Relaxed structures: amorphous Zr65Nb35 oxide

A learned potential made each cell by melting and quenching, and DFT then relaxed it at 0 K.

A cell of the glass, with its volume free (Nb12O70Zr20), relaxed in r2SCAN+rVV10:
102
Lattice="11.0415 0 0 0 11.0415 0 0 0 11.0415" pbc="T T T"
O 7.562 0.386 0.136
O 0.522 3.701 0.187
O 3.519 2.533 0.442
O 7.927 5.421 0.511
O 2.788 4.978 0.561
Nb 2.951 0.616 0.748
O 10.984 6.701 0.703
O 3.778 8.379 0.759
O 7.586 8.426 0.862
O 9.947 9.714 0.924
O 1.474 9.974 0.932
O 5.46 6.143 1.046
O 6.374 2.815 1.074
O 10.524 1.17 1.282
Zr 4.62 4.08 1.282
Nb 8.118 10.172 1.308
O 4.669 0.442 1.387
Zr 0.948 5.179 1.494
Nb 8.415 3.639 1.577
Zr 7.363 6.772 2.089
O 10.023 4.246 2.186
Zr 3.903 7.218 2.334
O 2.139 0.94 2.359
Zr 0.409 10.678 2.495
Zr 6.004 1.421 2.721
O 8.138 2.044 2.653
O 1.868 6.785 2.677
O 6.719 10.469 2.653
O 7.448 4.8 2.979
O 4.186 5.278 2.961
O 5.872 7.739 3.006
O 4.681 2.881 3.112
O 9.249 10.551 3.113
O 1.641 4.041 3.18
O 10.991 8.651 3.421
O 8.78 7.035 3.475
O 0.078 1.436 3.977
O 4.592 0.188 4.093
O 3.791 8.38 4.113
Zr 5.668 9.415 4.169
O 1.639 10.384 4.236
Nb 0.478 3.26 4.421
Zr 9.072 1.171 4.451
Zr 3.624 4.134 4.522
Zr 8.75 5.133 4.549
O 10.836 5.414 4.522
Zr 0.937 7.083 4.463
Nb 9.345 8.896 4.502
O 9.601 3.235 4.614
O 7.527 8.994 4.742
Nb 2.876 0.488 4.851
O 7.024 1.231 4.852
O 2.487 2.346 4.895
O 2.701 5.965 5.198
O 9.624 10.432 5.619
O 7.455 3.732 5.729
O 10.073 7.779 5.838
O 4.907 4.341 5.943
O 7.931 6.237 6.036
Zr 3.666 7.576 6.034
O 1.691 8.268 5.95
O 0.883 3.701 6.214
O 5.352 8.969 6.165
O 9.033 1.518 6.54
O 3.08 0.001 6.644
Nb 7.101 2.018 6.726
O 5.346 1.37 6.958
Zr 6.506 5.058 6.956
O 5.255 6.72 7.098
O 0.413 6.599 7.535
Zr 9.286 6.985 7.651
O 8.007 9.023 7.71
O 0.214 9.97 7.666
Zr 9.285 10.833 7.728
Nb 0.404 4.511 7.847
O 9.594 5.004 7.891
O 3.126 8.247 7.895
Nb 1.093 8.378 7.865
Nb 6.179 8.397 7.87
O 6.878 3.411 8.196
Nb 4.013 0.791 8.28
O 7.579 0.935 8.368
O 3.009 2.268 8.464
O 7.394 6.506 8.53
O 5.284 9.839 8.599
O 1.962 4.963 8.796
O 0.232 2.996 8.883
O 10.226 8.117 9.154
O 10.018 0.54 9.471
O 5.397 7.585 9.584
O 5.213 1.349 9.655
O 1.71 8.343 9.754
Zr 3.747 8.804 9.88
O 3.239 10.761 9.852
Zr 6.862 2.195 10.002
Zr 2.227 3.419 10.1
O 5.466 4.21 10.226
Zr 6.398 5.903 10.277
O 1.48 1.442 10.572
Nb 10.649 1.855 10.644
O 8.826 2.901 10.863
Zr 0.1 8.457 10.978

A cell of the glass, with its volume free (Nb10O67Zr21), relaxed in r2SCAN+rVV10:
98
Lattice="10.9326 0 0 0 10.9326 0 0 0 10.9326" pbc="T T T"
O 8.903 7.684 0.013
O 5.452 4.394 0.162
Zr 4.181 10.888 0.22
O 0.324 1.817 0.303
O 2.106 4.648 0.575
O 2.199 10.808 0.729
O 10.76 5.596 0.783
O 3.998 9.002 0.793
Zr 7.256 1.445 0.885
O 3.835 2.055 0.869
Nb 8.983 5.981 1.148
O 6.742 6.577 1.107
Zr 9.455 9.284 1.179
Zr 2.098 8.794 1.399
O 7.923 10.491 1.591
O 8.969 2.317 1.681
O 5.441 0.34 1.951
Zr 1.051 1.02 2.026
Zr 6.122 4.889 2.046
O 0.238 9.936 1.951
O 6.356 2.785 2.146
O 8.165 4.678 2.343
Zr 1.221 5.019 2.447
O 9.256 7.516 2.418
O 0.58 3.061 2.635
O 1.56 7.057 2.63
O 4.223 4.233 2.754
O 6.471 8.429 2.809
Zr 4.571 2.178 2.97
O 2.805 1.097 3.224
Nb 9.524 3.153 3.179
Nb 6.484 10.246 3.232
O 10.361 1.076 3.417
O 10.269 5.139 3.424
O 2.52 9.33 3.429
O 4.015 6.962 4.039
O 6.069 5.661 4.057
O 8.052 10.674 4.17
O 5.716 0.883 4.364
O 2.06 4.865 4.361
Zr 9.657 7.032 4.409
Nb 5.848 7.581 4.48
O 10.424 8.905 4.513
O 5.067 9.452 4.507
O 8.421 2.626 4.567
Zr 2.184 7.648 4.574
Zr 4.123 4.909 4.824
Zr 3.285 10.714 4.77
Nb 10.387 10.762 4.837
O 7.761 7.938 4.923
O 4.241 2.834 4.972
O 1.196 0.124 5.226
O 0.53 6.706 5.301
Zr 7.427 1.046 5.714
O 2.729 9.091 6.007
O 2.955 6.285 6.241
O 8.967 6.343 6.243
O 9.426 0.56 6.26
Nb 1.236 5.06 6.315
O 10.486 4.261 6.402
O 5.712 7.397 6.418
O 6.989 10.111 6.632
O 3.48 0.554 6.698
O 4.857 4.59 6.737
O 2.307 3.632 6.808
Zr 7.756 8.145 7.01
Zr 4.138 2.599 7.077
O 6.075 1.59 7.158
O 9.507 9.092 7.432
Nb 9.463 5.297 7.785
Zr 4.295 6.386 7.846
Nb 2.807 9.824 7.822
O 8.12 4.062 7.853
O 0.613 6.08 7.939
O 1.109 10.062 8.336
O 10.718 1.434 8.359
O 3.443 8.16 8.389
O 8.468 6.814 8.526
Nb 9.901 10.561 8.517
Zr 6.251 10.8 8.474
O 8.213 0.35 8.688
O 6.65 8.769 8.866
O 4.889 3.085 8.951
O 5.928 5.968 8.991
O 4.116 10.681 9.06
O 2.342 2.553 9.302
O 3.095 5.439 9.253
Zr 6.727 3.973 9.365
O 10.694 4.286 9.367
Nb 0.516 2.554 9.577
Zr 1.239 5.948 9.981
Zr 7.09 7.191 10.096
O 7.631 2.534 10.262
O 9.959 10.049 10.297
O 6.139 0.348 10.452
O 8.167 5.238 10.484
Zr 3.659 3.656 10.566
O 1.356 7.71 10.782

A cell of the glass, with its volume free (Nb10O67Zr21), relaxed in r2SCAN+rVV10:
98
Lattice="10.7504 0 0 0 10.7504 0 0 0 10.7504" pbc="T T T"
Zr 9.918 3.876 0.136
O 2.549 8.665 0.211
O 2.727 6.21 0.319
Zr 3.102 4.156 0.412
Zr 6.672 1.493 0.52
O 5.102 3.486 0.636
Nb 3.859 9.914 0.644
O 0.953 4.559 0.825
O 7.796 10.535 0.866
O 9.934 2.047 1.132
O 6.708 5.433 1.161
O 5.227 8.831 1.228
O 4.954 0.806 1.32
Nb 9.299 9.137 1.317
Zr 0.897 1.055 1.557
O 2.505 2.376 1.61
O 10.231 7.373 1.635
O 7.752 8.015 1.596
Zr 1.294 6.495 1.692
O 7.177 2.604 2.138
Zr 8.411 6.11 2.112
O 10.739 10.046 2.113
O 9.35 4.329 2.165
O 2.779 10.446 2.29
Zr 5.631 4.198 2.526
O 3.777 5.011 2.64
Zr 3.846 1.53 3.007
O 2.477 7.589 2.962
Zr 8.929 2.509 3.068
O 10.59 1.35 3.482
O 1.196 5.433 3.453
O 7.044 5.108 3.656
O 5.116 2.744 3.78
O 9.253 9.062 3.826
Zr 3.258 9.123 3.997
O 9.08 6.423 4.118
O 4.775 7.62 4.101
O 4.83 10.654 4.063
O 7.787 0.94 4.242
Zr 3.112 6.056 4.358
Nb 10.495 10.46 4.537
O 2.557 1.649 4.571
O 1.385 9.646 4.618
O 9.15 3.735 4.681
Zr 10.718 5.26 5.047
Nb 6.442 0.037 5.104
O 6.994 8.981 5.183
Nb 7.712 4.832 5.455
Nb 8.818 7.939 5.469
O 4.63 5.545 5.657
O 10.699 7.552 5.66
O 3.032 7.854 5.681
O 7.114 6.69 5.841
O 0.328 0.87 5.949
O 1.69 5.758 5.997
Nb 5.371 7.626 5.961
O 9.258 9.9 6.071
O 0.587 3.533 6.208
Nb 1.872 1.963 6.289
O 6.845 3.482 6.275
O 4.996 9.433 6.474
O 9.224 5.469 6.55
O 6.255 0.93 6.761
O 3.011 3.517 6.863
Zr 1.462 7.741 7.088
O 3.111 0.596 7.218
O 8.738 7.928 7.474
Zr 4.304 4.879 7.64
O 5.012 6.983 7.694
Zr 1.22 4.548 7.956
O 0.395 9.594 8.041
Zr 7.232 2.478 8.129
O 1.158 1.731 8.242
O 2.687 6.166 8.167
Zr 9.054 9.983 8.157
Zr 4.948 10.586 8.189
O 8.745 1.194 8.261
O 0.298 6.514 8.295
O 2.721 8.86 8.285
O 7.635 4.757 8.416
Zr 9.046 6.21 8.644
O 5.518 3.66 8.658
O 7.097 9.684 8.717
Nb 1.745 0.052 8.759
O 10.245 4.17 8.934
O 6.031 1.219 9.33
O 2.581 3.877 9.339
Zr 3.558 7.399 9.554
O 4.916 9.005 9.632
O 7.093 6.857 9.67
O 3.52 0.267 9.753
O 4.73 5.632 9.824
Nb 6.497 4.903 10.025
O 9.247 8.926 10.199
O 7.656 3.124 10.261
O 1.002 0.295 10.496
Zr 6.813 8.668 10.457
O 9.029 5.689 10.727

A cell of the glass, with its volume free (Nb10O67Zr21), relaxed in r2SCAN+rVV10:
98
Lattice="10.8143 0 0 0 10.8143 0 0 0 10.8143" pbc="T T T"
Zr 8.133 3.858 0.001
O 7.151 7.732 0.02
O 6.588 5.191 0.33
O 1.261 5.885 0.441
Zr 3.602 8.92 0.516
O 9.31 5.738 0.592
O 4.382 7.103 0.768
Nb 7.565 9.472 0.81
Nb 0.005 2.187 0.922
Zr 0.02 9.856 1.088
O 4.602 1.635 1.185
O 1.732 3.298 1.177
O 5.497 9.809 1.156
O 9.094 2.813 1.413
O 1.278 0.662 1.461
Zr 6.06 6.622 1.656
Nb 0.044 6.087 1.842
Zr 3.54 3.185 2.07
O 10.334 7.809 2.134
O 8.825 10.12 2.105
O 3.168 9.939 2.249
O 4.836 4.718 2.301
O 7.124 8.213 2.541
Nb 4.902 0.182 2.599
O 6.511 1.052 3.096
O 0.287 2.093 3.088
O 10.048 4.996 3.224
O 6.952 5.327 3.182
O 1.595 6.153 3.206
O 0.315 9.824 3.211
O 3.545 1.481 3.387
Zr 1.793 0.317 3.515
O 4.973 6.968 3.551
O 3.233 4.137 3.981
Zr 9.372 9.037 3.95
O 5.186 9.662 3.986
Nb 4.956 5.143 4.194
Zr 8.451 5.154 4.404
O 8.63 2.929 4.477
Zr 6.437 8.068 4.546
O 8.548 7.243 4.557
Nb 10.433 2.388 4.775
Nb 1.858 5.382 4.842
O 7.637 9.761 4.836
Zr 7.449 1.055 4.874
O 2.683 9.862 4.887
O 9.48 0.584 4.996
O 5.782 3.562 4.983
O 0.924 3.756 5.319
O 1.089 1.097 5.433
O 5.39 0.79 5.646
O 6.384 6.114 5.558
O 3.493 5.937 5.705
O 0.55 6.382 5.83
Nb 4.211 10.066 5.845
O 10.296 8.954 5.855
O 5.034 8.378 6.31
O 3.515 2.657 6.479
O 8.815 4.87 6.494
Nb 5.364 2.647 6.636
O 7.278 2.017 6.7
O 10.279 2.333 6.939
Zr 10.259 10.772 6.958
Zr 1.694 2.305 7.243
Nb 0.007 7.573 7.239
Zr 7.283 6.009 7.373
O 3.404 10.433 7.443
O 1.928 7.906 7.456
O 5.812 4.152 7.733
Zr 3.875 7.089 7.757
O 8.524 7.518 7.815
O 8.541 10.767 7.798
O 1.102 4.12 8.019
O 1.051 0.566 8.109
Zr 9.883 4.039 8.106
O 5.357 1.407 8.302
O 10.799 9.153 8.351
O 5.722 6.563 8.56
O 10.566 6.287 8.661
Zr 7.401 1.261 8.754
Zr 2.022 9.66 8.809
O 3.368 5.466 8.887
O 2.613 2.443 9.138
O 8.206 5.175 9.088
O 8.715 2.697 9.151
O 3.673 8.361 9.249
Zr 5.276 4.79 9.662
Zr 8.949 7.125 9.864
Zr 4.249 1.658 9.994
Zr 1.931 4.345 10
O 6.35 2.912 10.11
O 10.754 3.535 10.236
O 3.392 10.704 10.153
O 7.249 0.031 10.402
O 9.314 8.926 10.696
O 10.199 0.725 10.791
O 3.876 3.809 10.798
O 1.518 8.991 10.801
